Relaxed structures: Pm-3m FeRh(110) on P-6m2 WC(10-10)

2 cells of FeRh(110) on 3 of WC(10-10), with [001] along [1-210]; the film is strained by +0.7% and −2.7% in the plane and +1.1% along its normal. The learned potential PET-MAD placed the film on the substrate, for up to three pairs of terminations. DFT then relaxed up to 6 Å on each side of the interface, with the rest of the substrate held and the rest of the film rigid, and the same atoms of each slab alone.

The interface (15 C, 12 Fe, 12 Rh and 15 W atoms), relaxed in r2SCAN+rVV10:
54
Lattice="0 2.9049 0 -8.4986 0 0 0 0 38.4" pbc="T T F"
W -5.668 2.905 7.584
W -2.835 2.905 7.584
W -0.002 2.905 7.584
C -7.086 1.452 8.311
C -4.253 1.452 8.311
C -1.42 1.452 8.311
W -5.667 1.453 10.015
W -2.834 1.453 10.015
W -0.002 1.453 10.015
C -7.087 0 10.871
C -4.254 0 10.871
C -1.421 0 10.871
W -5.666 0 12.545
W -2.833 0 12.545
W 0 0 12.545
C -7.082 1.453 13.384
C -4.249 1.453 13.384
C -1.416 1.453 13.384
W -5.661 1.453 15.055
W -2.833 1.453 15.07
W -0.004 1.453 15.055
C -7.082 0 15.861
C -4.239 0 15.912
C -1.426 0 15.912
W -5.661 0 17.552
W -2.833 0 17.616
W -0.004 0 17.552
C -7.082 1.453 18.162
C -4.268 1.452 18.397
C -1.397 1.452 18.397
Fe -7.079 1.453 20.044
Fe -2.829 1.453 19.997
Rh -4.95 0.001 20.217
Rh -0.708 0.001 20.219
Rh -7.076 0 22.246
Rh -2.828 0.001 22.227
Fe -4.954 1.453 22.264
Fe -0.7 1.453 22.265
Rh -4.955 0 24.378
Rh -0.705 0 24.379
Fe -7.079 1.453 24.374
Fe -2.83 1.453 24.367
Rh -7.076 0.001 26.5
Rh -2.826 0.001 26.5
Fe -4.951 1.453 26.5
Fe -0.702 1.453 26.5
Rh -4.951 0.001 28.634
Rh -0.702 0.001 28.634
Fe -7.076 1.453 28.634
Fe -2.826 1.453 28.634
Rh -7.076 0.001 30.767
Rh -2.826 0.001 30.767
Fe -4.951 1.453 30.767
Fe -0.702 1.453 30.767

The strained slab of Pm-3m FeRh(110) alone (12 Fe and 12 Rh atoms), relaxed in r2SCAN+rVV10:
24
Lattice="0 2.9049 0 -8.4986 0 0 0 0 24" pbc="T T F"
Fe -7.069 1.451 6.627
Fe -2.82 1.451 6.627
Rh -4.945 2.903 6.801
Rh -0.696 2.903 6.801
Fe -4.943 1.451 8.797
Fe -0.694 1.451 8.797
Rh -7.069 2.903 8.805
Rh -2.819 2.903 8.805
Fe -7.062 1.451 10.941
Fe -2.813 1.451 10.941
Rh -4.937 2.903 10.94
Rh -0.687 2.903 10.94
Fe -4.936 1.451 13.067
Fe -0.686 1.451 13.067
Rh -7.06 2.903 13.067
Rh -2.811 2.903 13.067
Fe -7.06 1.451 15.2
Fe -2.811 1.451 15.2
Rh -4.936 2.903 15.2
Rh -0.686 2.903 15.2
Fe -4.936 1.451 17.333
Fe -0.686 1.451 17.333
Rh -7.06 2.903 17.333
Rh -2.811 2.903 17.333
